Relaxed structures: amorphous Al0.7Dy0.3O1.5 on GaN

The learned potential PET-MAD made the insulator by melting and quenching. DFT then relaxed each cell, the stacks only partly.

A periodic stack with two interfaces, and hydrogen caps where the channel is cut (Al35Dy15Ga120H18N120O84), relaxed in r2SCAN:
392
Lattice="9.5674 5.5237 0 -9.5674 5.5237 0 0 0 46.7724" pbc="T T T"
Ga 4.782 2.787 0.045
Ga 1.583 2.752 0.082
Ga -6.377 5.5 0.114
Ga 3.185 5.508 0.142
Ga 1.605 8.266 0.085
N -0.004 1.813 0.642
N -3.161 1.87 0.551
N -1.592 4.609 0.611
N 7.977 4.61 0.581
N 0.011 7.333 0.644
N -3.175 7.364 0.576
N 3.193 1.848 0.693
N -4.771 4.587 0.664
N 1.583 4.581 0.69
N 4.82 4.617 0.671
N 3.199 7.377 0.701
N 1.583 10.108 0.67
Ga -3.182 1.847 2.545
Ga -0.007 1.834 2.589
Ga 3.19 1.847 2.621
Ga -4.775 4.599 2.598
Ga -1.595 4.603 2.562
Ga 1.585 4.602 2.618
Ga 4.797 4.606 2.606
Ga 7.972 4.607 2.554
Ga -3.184 7.362 2.562
Ga 0 7.355 2.591
Ga 3.193 7.375 2.624
Ga 1.587 10.127 2.607
N 0 0 3.237
N -4.784 2.762 3.237
N -1.595 2.762 3.237
N 1.595 2.762 3.237
N 4.784 2.762 3.237
N -6.378 5.524 3.237
N -3.189 5.524 3.237
N 0 5.524 3.237
N 3.189 5.524 3.237
N 6.378 5.524 3.237
N -1.595 8.286 3.237
N 1.595 8.286 3.237
Ga 0 0 5.194
Ga -4.784 2.762 5.194
Ga -1.595 2.762 5.194
Ga 1.595 2.762 5.194
Ga 4.784 2.762 5.194
Ga -6.378 5.524 5.194
Ga -3.189 5.524 5.194
Ga 0 5.524 5.194
Ga 3.189 5.524 5.194
Ga 6.378 5.524 5.194
Ga -1.595 8.286 5.194
Ga 1.595 8.286 5.194
N -3.189 1.841 5.835
N 0 1.841 5.835
N 3.189 1.841 5.835
N -7.973 4.603 5.835
N -4.784 4.603 5.835
N -1.595 4.603 5.835
N 1.595 4.603 5.835
N 4.784 4.603 5.835
N 7.973 4.603 5.835
N -3.189 7.365 5.835
N 0 7.365 5.835
N 3.189 7.365 5.835
Ga -3.189 1.841 7.792
Ga 0 1.841 7.792
Ga 3.189 1.841 7.792
Ga -7.973 4.603 7.792
Ga -4.784 4.603 7.792
Ga -1.595 4.603 7.792
Ga 1.595 4.603 7.792
Ga 4.784 4.603 7.792
Ga 7.973 4.603 7.792
Ga -3.189 7.365 7.792
Ga 0 7.365 7.792
Ga 3.189 7.365 7.792
N 0 0 8.432
N -4.784 2.762 8.432
N -1.595 2.762 8.432
N 1.595 2.762 8.432
N 4.784 2.762 8.432
N -6.378 5.524 8.432
N -3.189 5.524 8.432
N 0 5.524 8.432
N 3.189 5.524 8.432
N 6.378 5.524 8.432
N -1.595 8.286 8.432
N 1.595 8.286 8.432
Ga 0 0 10.389
Ga -4.784 2.762 10.389
Ga -1.595 2.762 10.389
Ga 1.595 2.762 10.389
Ga 4.784 2.762 10.389
Ga -6.378 5.524 10.389
Ga -3.189 5.524 10.389
Ga 0 5.524 10.389
Ga 3.189 5.524 10.389
Ga 6.378 5.524 10.389
Ga -1.595 8.286 10.389
Ga 1.595 8.286 10.389
N -3.189 1.841 11.029
N 0 1.841 11.029
N 3.189 1.841 11.029
N -7.973 4.603 11.029
N -4.784 4.603 11.029
N -1.595 4.603 11.029
N 1.595 4.603 11.029
N 4.784 4.603 11.029
N 7.973 4.603 11.029
N -3.189 7.365 11.029
N 0 7.365 11.029
N 3.189 7.365 11.029
H -3.189 1.841 12.049
H 0 1.841 12.049
H 3.189 1.841 12.049
H -7.973 4.603 12.049
H -1.595 4.603 12.049
H 4.784 4.603 12.049
H -3.189 7.365 12.049
H 0 7.365 12.049
H 3.189 7.365 12.049
H -3.189 1.841 16.009
H 0 1.841 16.009
H 3.189 1.841 16.009
H -7.973 4.603 16.009
H -1.595 4.603 16.009
H 4.784 4.603 16.009
H -3.189 7.365 16.009
H 0 7.365 16.009
H 3.189 7.365 16.009
N -3.189 1.841 17.029
N 0 1.841 17.029
N 3.189 1.841 17.029
N -7.973 4.603 17.029
N -4.784 4.603 17.029
N -1.595 4.603 17.029
N 1.595 4.603 17.029
N 4.784 4.603 17.029
N 7.973 4.603 17.029
N -3.189 7.365 17.029
N 0 7.365 17.029
N 3.189 7.365 17.029
Ga 0 0 17.669
Ga -4.784 2.762 17.669
Ga -1.595 2.762 17.669
Ga 1.595 2.762 17.669
Ga 4.784 2.762 17.669
Ga -6.378 5.524 17.669
Ga -3.189 5.524 17.669
Ga 0 5.524 17.669
Ga 3.189 5.524 17.669
Ga 6.378 5.524 17.669
Ga -1.595 8.286 17.669
Ga 1.595 8.286 17.669
N 0 0 19.626
N -4.784 2.762 19.626
N -1.595 2.762 19.626
N 1.595 2.762 19.626
N 4.784 2.762 19.626
N -6.378 5.524 19.626
N -3.189 5.524 19.626
N 0 5.524 19.626
N 3.189 5.524 19.626
N 6.378 5.524 19.626
N -1.595 8.286 19.626
N 1.595 8.286 19.626
Ga -3.189 1.841 20.266
Ga 0 1.841 20.266
Ga 3.189 1.841 20.266
Ga -7.973 4.603 20.266
Ga -4.784 4.603 20.266
Ga -1.595 4.603 20.266
Ga 1.595 4.603 20.266
Ga 4.784 4.603 20.266
Ga 7.973 4.603 20.266
Ga -3.189 7.365 20.266
Ga 0 7.365 20.266
Ga 3.189 7.365 20.266
N -3.189 1.841 22.223
N 0 1.841 22.223
N 3.189 1.841 22.223
N -7.973 4.603 22.223
N -4.784 4.603 22.223
N -1.595 4.603 22.223
N 1.595 4.603 22.223
N 4.784 4.603 22.223
N 7.973 4.603 22.223
N -3.189 7.365 22.223
N 0 7.365 22.223
N 3.189 7.365 22.223
Ga 0 0 22.863
Ga -4.784 2.762 22.863
Ga -1.595 2.762 22.863
Ga 1.595 2.762 22.863
Ga 4.784 2.762 22.863
Ga -6.378 5.524 22.863
Ga -3.189 5.524 22.863
Ga 0 5.524 22.863
Ga 3.189 5.524 22.863
Ga 6.378 5.524 22.863
Ga -1.595 8.286 22.863
Ga 1.595 8.286 22.863
N 0 0 24.82
N -4.784 2.762 24.82
N -1.595 2.762 24.82
N 1.595 2.762 24.82
N 4.784 2.762 24.82
N -6.378 5.524 24.82
N -3.189 5.524 24.82
N 0 5.524 24.82
N 3.189 5.524 24.82
N 6.378 5.524 24.82
N -1.595 8.286 24.82
N 1.595 8.286 24.82
Ga -1.596 4.609 25.43
Ga -3.191 7.371 25.423
Ga 6.373 7.363 25.44
Ga 0.011 1.848 25.481
Ga 3.179 1.837 25.477
Ga -4.795 4.603 25.465
Ga 1.595 4.594 25.498
Ga 4.779 4.617 25.477
Ga 7.977 4.617 25.453
Ga 0.01 7.365 25.472
Ga 3.189 7.352 25.484
Ga 1.596 10.125 25.491
N 3.17 1.85 27.426
N -4.806 4.612 27.41
N -1.629 4.634 27.354
N 4.779 4.63 27.441
N 7.993 4.642 27.398
N 3.19 7.316 27.423
N -3.193 7.404 27.363
N 0.008 7.367 27.444
N 6.372 7.355 27.358
N 1.588 10.127 27.447
N 0.013 1.871 27.461
N 1.562 4.574 27.466
Ga -3.23 5.559 27.935
Ga -1.583 8.318 27.948
Ga -1.632 2.778 27.961
Ga 4.768 2.777 27.965
Ga -0.04 5.51 28.039
Ga 4.788 8.269 28.032
Ga 0.02 0.031 28.06
Ga -6.382 5.539 28.149
Ga 6.379 5.551 28.052
Ga 1.631 8.278 28.104
Ga 1.604 2.744 28.183
Ga 3.163 5.494 28.162
O -1.869 3.07 29.742
O -3.04 5.873 29.814
O -4.743 8.244 29.847
O 4.846 8.228 29.834
O -1.853 8.559 29.804
O -0.308 5.42 29.893
O -6.441 5.485 29.944
O 6.637 5.622 29.893
O 1.835 8.088 29.907
O -0.147 0.146 29.963
O 2.949 5.038 29.96
O 1.852 2.463 30.106
Al -1.826 4.697 30.392
Al -3.214 7.551 30.447
Al 7.994 4.672 30.509
Al 3.354 3.444 30.68
Dy -6.23 3.713 31.032
Al 0.921 1.199 31.102
Dy -3.132 1.93 31.195
Dy 1.277 6.356 31.181
O -2.13 4.205 32.037
O -2.821 7.589 32.126
O -0.049 2.252 32.232
O 7.868 4.607 32.243
O 3.839 3.429 32.312
O -8.404 5.485 32.344
O 0.294 8.138 32.334
O -4.625 2.903 32.411
O 2.643 6.587 32.781
Al -0.592 3.814 32.927
O 0.626 5.036 32.906
Al -1.284 8.537 33.021
Al 1.124 9.474 33.215
O -2.488 1.972 33.447
O 2.844 9.252 33.452
Al -3.178 3.656 33.605
Dy -0.828 0.655 33.73
O -4.124 5.479 33.714
Al -3.566 7.15 33.667
Al 3.865 7.487 33.699
Al 4.133 4.205 33.834
O 4.808 5.843 34.003
Al 1.76 5.721 34.203
Al -5.544 4.677 34.426
O -2.03 7.707 34.414
O -0.159 9.62 34.407
O -1.483 4.161 34.456
O 2.585 4.174 34.739
O -4.334 8.5 34.691
O -4.561 3.184 34.812
O 2.819 7.017 35.222
O -6.429 5.741 35.466
O 0.482 6.164 35.519
Al -2.729 8.883 35.559
O 0.048 1.181 35.725
O 7.156 5.084 35.661
Al -0.721 4.89 35.893
Dy 5.606 6.741 35.877
Dy 2.164 2.475 36.201
Al 1.605 7.333 36.446
O -2.485 2.683 36.715
O 0.194 3.589 36.738
O 1.591 9.118 36.76
Dy -0.378 10.253 36.795
O -2.172 5.404 36.877
Al -0.827 2.16 36.961
Al -6.669 4.823 36.976
O -1.777 8.41 36.997
O -5.056 4.139 37.295
Al -3.275 4.09 37.433
O 3.319 3.441 37.744
O 4.484 6.962 37.724
O -7.344 6.205 37.873
Al -2.21 6.938 37.863
O 1.523 6.645 38.06
O -0.925 0.906 38.207
O -3.856 7.089 38.307
Al 4.513 2.691 38.798
Al 4.387 8.483 38.82
Dy 3.297 5.515 38.899
O -3.457 3.606 39.174
O -1.199 6.392 39.193
O -6.438 4.183 39.451
O 5.036 4.216 39.54
Al -6.929 5.928 39.546
Al 0.515 6.629 39.516
O -5.843 7.221 40.109
O 3.933 7.323 40.119
Dy -1.83 1.425 40.155
O -0.864 3.352 40.208
O 0.695 8.245 40.293
O 1.266 5.269 40.378
O -1.843 9.911 40.577
Dy -2.381 5.032 40.7
O -8.071 5.512 40.807
Al 2.038 9.285 40.884
Al 6.023 4.418 40.966
Al 0.334 4.05 41.292
Al -0.758 8.729 41.297
Al -5.057 7.261 41.725
O 5.807 5.998 41.774
O -1.505 7.264 41.807
Al 4.407 7.581 41.764
O -3.938 5.935 41.99
O 5.201 3.306 42.08
O -1.055 1.248 42.162
O 3.167 9.01 42.2
O -3.759 3.096 42.257
O -0.918 4.637 42.505
O 1.063 3.087 42.564
O 0.256 9.446 42.592
Dy 0.879 0.736 42.787
O 3.525 6.547 42.875
O -6.33 6.837 42.86
Dy -2.608 1.736 43.509
Dy -4.995 4.69 43.516
Dy 4.614 4.781 43.692
Dy -1.682 6.336 43.715
Al 0.166 3.711 44.026
Al 0.182 9.133 44.299
Al 3.046 7.305 44.365
Al 3.124 1.865 44.523
O -1.198 2.791 44.842
O 6.244 5.613 44.84
O 0.026 5.284 44.893
O -3.313 5.419 44.872
O -1.204 8.209 44.905
O 1.613 8.224 44.933
O 4.462 8.298 44.904
O 0.188 10.803 44.873
O 1.584 2.661 44.976
O 4.438 2.914 44.988
O -6.346 5.722 45.083
O 3.138 5.707 45.129
Ga -1.534 2.789 46.697
Ga -9.539 5.525 46.705
Ga -3.21 5.495 46.704
Ga 0.03 5.498 46.729
Ga 6.38 5.536 46.689
Ga -1.561 8.282 46.744
Ga 4.768 8.292 46.75

A periodic stack with two interfaces, and hydrogen caps where the channel is cut (Al35Dy15Ga120H18N120O84), relaxed in r2SCAN:
392
Lattice="9.5674 5.5237 0 -9.5674 5.5237 0 0 0 47.5668" pbc="T T T"
Ga 3.176 5.472 -0.001
Ga 1.561 8.258 0.022
Ga -3.221 5.536 0.146
Ga -1.653 8.268 0.08
Ga 4.75 8.264 0.054
N -0.031 1.847 0.545
N 1.586 4.561 0.646
N 4.776 4.575 0.626
N -6.422 7.303 0.605
N -0.045 7.358 0.64
N 6.357 7.359 0.63
N -4.808 4.574 0.68
N -1.601 4.624 0.663
N 7.939 4.595 0.669
N 3.182 7.324 0.656
N -3.261 7.375 0.679
N 1.545 10.09 0.678
Ga 0.001 1.846 2.547
Ga -4.793 4.599 2.617
Ga -1.586 4.607 2.601
Ga 1.594 4.594 2.579
Ga 4.783 4.599 2.58
Ga 7.971 4.606 2.601
Ga -6.387 7.358 2.567
Ga -3.203 7.374 2.617
Ga -0.004 7.362 2.59
Ga 3.189 7.356 2.598
Ga 6.377 7.364 2.59
Ga 1.586 10.122 2.601
N 0 0 3.237
N -4.784 2.762 3.237
N -1.595 2.762 3.237
N 1.595 2.762 3.237
N 4.784 2.762 3.237
N -6.378 5.524 3.237
N -3.189 5.524 3.237
N 0 5.524 3.237
N 3.189 5.524 3.237
N 6.378 5.524 3.237
N -1.595 8.286 3.237
N 1.595 8.286 3.237
Ga 0 0 5.194
Ga -4.784 2.762 5.194
Ga -1.595 2.762 5.194
Ga 1.595 2.762 5.194
Ga 4.784 2.762 5.194
Ga -6.378 5.524 5.194
Ga -3.189 5.524 5.194
Ga 0 5.524 5.194
Ga 3.189 5.524 5.194
Ga 6.378 5.524 5.194
Ga -1.595 8.286 5.194
Ga 1.595 8.286 5.194
N -3.189 1.841 5.835
N 0 1.841 5.835
N 3.189 1.841 5.835
N -7.973 4.603 5.835
N -4.784 4.603 5.835
N -1.595 4.603 5.835
N 1.595 4.603 5.835
N 4.784 4.603 5.835
N 7.973 4.603 5.835
N -3.189 7.365 5.835
N 0 7.365 5.835
N 3.189 7.365 5.835
Ga -3.189 1.841 7.792
Ga 0 1.841 7.792
Ga 3.189 1.841 7.792
Ga -7.973 4.603 7.792
Ga -4.784 4.603 7.792
Ga -1.595 4.603 7.792
Ga 1.595 4.603 7.792
Ga 4.784 4.603 7.792
Ga 7.973 4.603 7.792
Ga -3.189 7.365 7.792
Ga 0 7.365 7.792
Ga 3.189 7.365 7.792
N 0 0 8.432
N -4.784 2.762 8.432
N -1.595 2.762 8.432
N 1.595 2.762 8.432
N 4.784 2.762 8.432
N -6.378 5.524 8.432
N -3.189 5.524 8.432
N 0 5.524 8.432
N 3.189 5.524 8.432
N 6.378 5.524 8.432
N -1.595 8.286 8.432
N 1.595 8.286 8.432
Ga 0 0 10.389
Ga -4.784 2.762 10.389
Ga -1.595 2.762 10.389
Ga 1.595 2.762 10.389
Ga 4.784 2.762 10.389
Ga -6.378 5.524 10.389
Ga -3.189 5.524 10.389
Ga 0 5.524 10.389
Ga 3.189 5.524 10.389
Ga 6.378 5.524 10.389
Ga -1.595 8.286 10.389
Ga 1.595 8.286 10.389
N -3.189 1.841 11.029
N 0 1.841 11.029
N 3.189 1.841 11.029
N -7.973 4.603 11.029
N -4.784 4.603 11.029
N -1.595 4.603 11.029
N 1.595 4.603 11.029
N 4.784 4.603 11.029
N 7.973 4.603 11.029
N -3.189 7.365 11.029
N 0 7.365 11.029
N 3.189 7.365 11.029
H -3.189 1.841 12.049
H 0 1.841 12.049
H 3.189 1.841 12.049
H -7.973 4.603 12.049
H -1.595 4.603 12.049
H 4.784 4.603 12.049
H -3.189 7.365 12.049
H 0 7.365 12.049
H 3.189 7.365 12.049
H -3.189 1.841 16.009
H 0 1.841 16.009
H 3.189 1.841 16.009
H -7.973 4.603 16.009
H -1.595 4.603 16.009
H 4.784 4.603 16.009
H -3.189 7.365 16.009
H 0 7.365 16.009
H 3.189 7.365 16.009
N -3.189 1.841 17.029
N 0 1.841 17.029
N 3.189 1.841 17.029
N -7.973 4.603 17.029
N -4.784 4.603 17.029
N -1.595 4.603 17.029
N 1.595 4.603 17.029
N 4.784 4.603 17.029
N 7.973 4.603 17.029
N -3.189 7.365 17.029
N 0 7.365 17.029
N 3.189 7.365 17.029
Ga 0 0 17.669
Ga -4.784 2.762 17.669
Ga -1.595 2.762 17.669
Ga 1.595 2.762 17.669
Ga 4.784 2.762 17.669
Ga -6.378 5.524 17.669
Ga -3.189 5.524 17.669
Ga 0 5.524 17.669
Ga 3.189 5.524 17.669
Ga 6.378 5.524 17.669
Ga -1.595 8.286 17.669
Ga 1.595 8.286 17.669
N 0 0 19.626
N -4.784 2.762 19.626
N -1.595 2.762 19.626
N 1.595 2.762 19.626
N 4.784 2.762 19.626
N -6.378 5.524 19.626
N -3.189 5.524 19.626
N 0 5.524 19.626
N 3.189 5.524 19.626
N 6.378 5.524 19.626
N -1.595 8.286 19.626
N 1.595 8.286 19.626
Ga -3.189 1.841 20.266
Ga 0 1.841 20.266
Ga 3.189 1.841 20.266
Ga -7.973 4.603 20.266
Ga -4.784 4.603 20.266
Ga -1.595 4.603 20.266
Ga 1.595 4.603 20.266
Ga 4.784 4.603 20.266
Ga 7.973 4.603 20.266
Ga -3.189 7.365 20.266
Ga 0 7.365 20.266
Ga 3.189 7.365 20.266
N -3.189 1.841 22.223
N 0 1.841 22.223
N 3.189 1.841 22.223
N -7.973 4.603 22.223
N -4.784 4.603 22.223
N -1.595 4.603 22.223
N 1.595 4.603 22.223
N 4.784 4.603 22.223
N 7.973 4.603 22.223
N -3.189 7.365 22.223
N 0 7.365 22.223
N 3.189 7.365 22.223
Ga 0 0 22.863
Ga -4.784 2.762 22.863
Ga -1.595 2.762 22.863
Ga 1.595 2.762 22.863
Ga 4.784 2.762 22.863
Ga -6.378 5.524 22.863
Ga -3.189 5.524 22.863
Ga 0 5.524 22.863
Ga 3.189 5.524 22.863
Ga 6.378 5.524 22.863
Ga -1.595 8.286 22.863
Ga 1.595 8.286 22.863
N 0 0 24.82
N -4.784 2.762 24.82
N -1.595 2.762 24.82
N 1.595 2.762 24.82
N 4.784 2.762 24.82
N -6.378 5.524 24.82
N -3.189 5.524 24.82
N 0 5.524 24.82
N 3.189 5.524 24.82
N 6.378 5.524 24.82
N -1.595 8.286 24.82
N 1.595 8.286 24.82
Ga 0.006 1.84 25.431
Ga -7.971 4.603 25.417
Ga -6.366 7.371 25.437
Ga 3.183 7.368 25.448
Ga -4.762 4.613 25.452
Ga -1.586 4.616 25.49
Ga 1.589 4.611 25.474
Ga 4.788 4.608 25.468
Ga 7.964 4.604 25.494
Ga -3.185 7.367 25.516
Ga -0.005 7.368 25.466
Ga 6.38 7.357 25.481
N -7.938 4.631 27.333
N 0.052 1.844 27.363
N -4.703 4.647 27.39
N -1.539 4.632 27.441
N 1.608 4.613 27.428
N 4.801 4.638 27.407
N -6.314 7.38 27.382
N -0.004 7.404 27.388
N 3.178 7.395 27.385
N -3.174 1.849 27.466
N 7.966 4.64 27.466
N -3.17 7.401 27.521
Ga -6.334 5.522 27.915
Ga -4.794 2.792 27.967
Ga -1.528 2.774 27.984
Ga 1.651 2.768 27.967
Ga -9.519 5.526 27.978
Ga 3.196 5.559 28.04
Ga 1.573 8.318 27.991
Ga 4.798 2.83 28.07
Ga 0.047 5.584 28.149
Ga -1.554 8.319 28.144
Ga -3.11 5.548 28.182
Ga 6.359 5.533 28.164
O 1.726 2.301 29.795
O -1.316 2.573 29.816
O -4.961 3.052 29.794
O -6.262 5.508 29.813
O -9.423 5.562 29.846
O 3.254 5.592 29.847
O 1.597 8.686 29.811
O 4.386 2.957 29.948
O 0.237 5.92 29.914
O 6.004 5.358 30.01
O -2.789 5.461 30.012
O -1.331 8.409 29.971
Al 0.135 1.76 30.43
Al -6.428 3.807 30.455
Al -6.296 7.18 30.459
Al 4.407 4.617 30.83
Al -0.157 9.475 30.798
Dy -3.139 3.413 30.922
Dy 1.802 6.443 31.381
Dy -1.377 6.577 31.392
Al 6.802 5.557 31.605
O 8.401 4.984 31.896
O 3.008 8.69 32.038
O 0.357 2.243 32.054
O -5.842 6.827 32.1
O 0.367 8.326 32.13
O 6.643 7.187 32.211
O 3.26 5.059 32.268
O 5.617 4.503 32.383
O 0.186 5.227 32.526
O -3.777 4.459 32.736
O -2.944 7.128 32.944
Al -4.366 6.102 33.035
Al 0.283 3.612 33.215
O -8.02 5.372 33.245
Al 1.7 9.098 33.157
Al -6.91 6.715 33.546
Dy -0.531 0.841 33.583
Al 4.409 5.177 33.583
O 1.87 2.756 34.112
O -1.14 2.997 34.081
Dy -3.394 2.722 34.198
Dy -2.954 8.769 34.419
O -5.405 6.378 34.473
O 7.249 5.471 34.553
O 4.711 6.583 34.559
O 2.022 8.313 34.628
O 4.466 3.863 34.823
Al 2.85 3.367 35.525
O 0.089 0.625 35.678
O -4.739 3.715 35.686
O -1.216 9.098 35.828
Al 3.063 8.87 35.855
Al 8.176 5.304 36.09
O 2.498 4.958 36.162
O -3.124 7.406 36.403
O -7.001 4.94 36.467
Dy -4.944 5.719 36.657
Dy 4.779 5.845 36.689
O 2.543 2.141 36.82
Al -8.168 6.194 36.85
O 0.019 6.691 36.779
Al -1.313 7.728 36.892
Al 1.646 6.254 36.97
O 7.027 5.96 37.201
O 3.018 7.563 37.15
O 4.698 3.892 37.787
Al -3.623 8.197 38.053
O 0.514 0.5 38.297
O -1.894 8.362 38.437
O -5.189 4.346 38.53
O 1.817 5.61 38.625
O 5.231 7.036 38.631
O -4.395 6.774 38.724
Al 3.929 8.193 38.721
Dy 2.75 3.553 38.835
Al 6.868 6.391 38.923
O -1.502 1.905 39.8
O 6.83 4.867 39.763
Al -4.683 5.428 39.821
Al 1.451 6.895 39.783
Al 0.145 1.077 39.858
Al -1.244 9.148 39.976
O 2.869 7.982 40.065
O 0.265 8.15 40.065
O 1.604 2.027 40.362
O 3.901 3.367 40.666
O -0.385 10.702 40.835
O -3.798 4.339 40.928
O -5.542 6.066 41.302
O 1.561 6.059 41.278
O -2.205 8.391 41.267
Al 3.027 2.054 41.478
Dy 5.697 4.346 41.591
Dy -2.293 2.843 41.731
Dy 1.814 8.349 42.089
Al -4.682 4.843 42.425
O 6.143 6.516 42.365
O -0.7 4.246 42.474
Al 0.494 5.52 42.474
Al 9.02 5.351 42.58
Al -1.668 7.9 42.837
O -0.076 7.148 43.03
O 0.913 10.065 43.077
O 2.759 2.219 43.227
O -0.385 1.449 43.278
O -3.46 3.989 43.436
O -6.102 4.316 43.351
O -1.71 9.735 43.425
O 4.485 4.396 43.5
O -3.099 7.141 43.48
O 1.611 4.835 43.746
O 2.943 7.319 43.814
Dy 4.996 6.32 44.184
Dy -7.804 6.052 44.321
Dy -0.078 3.425 44.416
Al 3.182 3.598 44.436
Al 3.163 8.866 44.89
Al 1.782 6.244 44.952
Al -3.362 4.007 45.141
Al -3.446 7.342 45.131
Al -1.689 10.052 45.169
O 1.737 2.671 45.588
O -4.75 2.922 45.69
O -1.905 3.199 45.734
O 3.197 5.316 45.714
O 0.274 5.501 45.739
O 6.524 5.542 45.71
O -4.957 8.132 45.657
O -0.167 10.774 45.732
O -6.61 4.952 45.798
O -3.391 5.655 45.84
O 1.828 7.942 45.806
O -2.079 8.392 45.813
Ga 1.6 2.749 47.469
Ga 4.702 2.746 47.526
Ga -1.647 2.794 47.549
Ga 0 5.52 47.527
Ga -6.42 5.438 47.562
Ga 6.358 5.515 47.56
Ga -0.027 11.008 47.554
